Relaxed surfaces of ZnSiAs2 (I-42d)

Miller indices refer to the conventional cell with roughly a = 5.6 Å, c = 10.9 Å. A slab's termination, or an adsorbate's site, needn't be the most stable one. Unless it was free, the lattice is the bulk crystal's, which may come from another functional.

A (110) slab (12 As, 6 Si and 6 Zn atoms), relaxed in r2SCAN+rVV10:
24
Lattice="6.7283 0 0 -2.0913 6.3951 0 0 0 23.911" pbc="T T F"
As -1.054 5.58 6.586
As 3.406 2.547 6.96
Zn 3.079 0.134 7.459
Si 5.484 3.521 7.475
Zn -1.968 6.24 8.823
As 0.136 2.325 8.909
Si 2.359 3.144 8.979
As 2.436 5.503 9.097
As 3.438 2.311 10.928
As -0.875 5.585 10.948
Zn -1 3.134 10.964
Si 1.362 6.342 11.027
Zn 2.364 3.134 12.947
Si -2.002 6.342 12.884
As 0.073 2.311 12.983
As 2.489 5.585 12.963
As -0.928 5.503 14.814
Si -1.005 3.144 14.932
As 3.5 2.325 15.002
Zn 1.396 6.24 15.088
Si 2.12 3.521 16.436
Zn 6.443 0.134 16.452
As 0.042 2.547 16.951
As 2.31 5.58 17.325

A (102) slab (24 As, 12 Si and 12 Zn atoms), relaxed in r2SCAN+rVV10:
48
Lattice="5.5856 0 0 0 15.6038 0 0 0 23.785" pbc="T T F"
As 4.127 2.079 6.622
As 4.291 5.836 6.79
As 3.946 13.642 6.755
As 4.109 9.605 6.962
Zn 5.196 0.006 7.39
Zn 5.266 11.75 7.433
Si 5.236 3.818 7.49
Si 5.321 7.745 7.604
Zn 2.976 1.86 8.842
Si 2.941 13.602 8.833
Zn 2.876 5.753 8.883
As 1.426 3.801 9.003
As 1.534 7.774 9.005
Si 2.857 9.745 8.964
As 1.544 11.679 8.964
As 1.5 15.501 8.955
As 4.253 13.615 10.836
As 4.353 1.838 10.889
As 4.281 5.675 10.906
As 4.199 9.674 10.913
Zn 0.1 11.63 10.939
Si 0.115 15.487 10.893
Si 0.107 3.784 10.974
Zn 0.045 7.706 10.993
Zn 2.838 1.802 12.792
Si 2.9 5.723 12.811
Zn 2.892 13.481 12.846
As 1.489 3.832 12.879
As 1.56 7.669 12.896
Si 2.908 9.625 12.892
As 1.46 11.496 12.949
As 1.406 15.437 12.872
As 4.327 1.733 14.78
As 4.219 5.706 14.782
As 4.293 9.61 14.83
As 4.337 13.433 14.821
Si 0.065 15.366 14.821
Zn 0.084 3.754 14.902
Zn 0.184 7.648 14.943
Si 0.148 11.509 14.952
Si 2.528 1.762 16.181
Si 2.444 5.689 16.295
Zn 2.403 9.502 16.395
Zn 2.474 13.361 16.352
As 1.316 15.507 16.823
As 1.498 3.672 16.995
As 1.153 11.469 17.03
As 1.335 7.428 17.163

A (101) slab (24 As, 12 Si and 12 Zn atoms), relaxed in r2SCAN+rVV10:
48
Lattice="5.5856 0 0 0 12.2427 0 0 0 28.8512" pbc="T T F"
As 4.74 11.012 7.2
As 4.232 6.525 8.035
Zn 5.328 8.743 8.02
As 1.07 0.299 8.169
Zn 1.949 3.157 8.19
Si 0.163 4.739 8.8
Si 2.967 11.048 8.843
As 4.175 2.997 9.399
As 1.716 9.076 9.36
Si 2.964 7.157 9.98
Si 5.454 1.085 10.097
As 1.425 5.488 10.672
As 4.122 11.563 10.809
Zn 0.102 9.681 11.22
Zn 2.811 3.61 11.346
As 1.304 1.75 11.885
As 4.19 7.843 11.899
Zn 0.029 6.01 12.577
Zn 2.721 12.151 12.669
As 1.377 10.224 13.244
As 4.216 4.125 13.261
Si 0.016 2.3 13.791
Si 2.82 8.432 13.763
As 4.301 0.451 14.445
As 1.509 6.57 14.406
Si 2.809 4.721 15.06
Si 0.027 10.831 15.088
As 1.423 2.896 15.591
As 4.169 9.039 15.607
Zn 5.514 7.112 16.182
Zn 2.822 1.011 16.274
As 4.097 5.271 16.966
As 1.397 11.421 16.952
Zn 0.018 3.411 17.505
Zn 2.895 9.583 17.632
As 1.329 7.701 18.042
As 4.218 1.533 18.179
Si 2.662 5.936 18.754
Si 0.171 12.106 18.871
As 1.382 4.024 19.452
As 4.509 10.187 19.491
Si 0.174 8.216 20.009
Si 2.955 2.282 20.052
Zn 4.742 3.864 20.661
As 3.863 6.722 20.682
As 1.439 0.496 20.816
Zn 2.535 10.521 20.831
As 1.948 8.252 21.651

A (100) slab (16 As, 8 Si and 8 Zn atoms), relaxed in r2SCAN+rVV10:
32
Lattice="5.5856 0 0 0 10.8942 0 0 0 25.1112" pbc="T T F"
As 4.495 10.299 6.907
As 0.753 1.158 7.063
Si 2.73 0.173 8.396
Si 5.187 2.789 8.509
Zn 5.225 8.67 8.539
Zn 3.467 4.54 8.658
As 1.292 4.003 9.687
As 4.227 6.738 9.697
As 1.566 9.467 9.713
As 4.026 1.363 9.954
Si 0.086 5.451 11.11
Si 2.848 8.087 11.12
Zn 0.002 10.807 11.107
Zn 2.659 2.771 11.297
As 4.283 4.079 12.549
As 1.482 6.756 12.463
As 1.311 1.309 12.648
As 4.095 9.526 12.562
Zn 0.134 8.218 13.814
Si 2.707 0.004 14.001
Si 5.531 2.64 13.992
Zn 2.791 5.36 14.005
As 4.352 6.81 15.157
As 4.151 1.291 15.414
As 1.227 4.02 15.398
As 1.501 9.45 15.424
Zn 4.911 9.987 16.453
Zn 3.154 3.223 16.572
Si 3.191 8.237 16.602
Si 0.063 5.62 16.715
As 2.04 6.605 18.048
As 3.883 4.852 18.204

A (101) slab (24 As, 12 Si and 12 Zn atoms), relaxed in r2SCAN+rVV10 with the first 24 atoms held:
48
Lattice="6.7283 0 0 -2.0913 10.1634 0 0 0 29.4725" pbc="T T F"
Zn 4.41 1.058 11.319
Zn 0 6.139 11.319
As 3.336 3.158 11.94
As -1.074 8.24 11.94
Zn 1.046 2.593 12.562
Zn 3.364 7.674 12.562
As -0.085 4.644 13.244
As 2.233 9.725 13.244
Si 4.41 4.128 13.804
Si 0 9.209 13.804
As 0.96 1.021 14.426
As 3.279 6.103 14.426
Si 5.456 0.581 15.047
Si 1.046 5.662 15.047
As 4.381 2.606 15.607
As -0.028 7.687 15.607
Zn 2.091 2.116 16.289
Zn 4.41 7.197 16.289
As 1.017 4.216 16.911
As 3.336 9.297 16.911
Zn 5.456 3.65 17.532
Zn 1.046 8.732 17.532
As 2.006 0.62 18.214
As 4.325 5.701 18.214
As 1.618 6.467 7.213
Zn -0.599 6.959 8.009
As 2.123 4.134 8.108
As 4.599 8.802 8.147
Si 2.439 8.028 8.887
As 1.307 10.132 9.244
Si 0.251 3.374 9.315
As 5.475 5.079 9.427
Si -0.87 9.622 9.981
Si 3.288 4.673 10.154
As 0.034 1.484 10.594
As 2.287 6.661 10.77
Si 6.549 0.068 18.81
Si 2.102 5.151 18.802
As 5.339 2.035 19.371
As 0.912 7.151 19.459
Si 3.225 1.226 20.119
Si -1.372 6.77 20.088
As 2.045 3.39 20.574
Zn 2.025 9.028 20.618
As 4.478 8.909 20.754
Zn -0.376 3.578 20.929
Zn 3.644 4.627 21.72
As -1.048 5.585 22.132
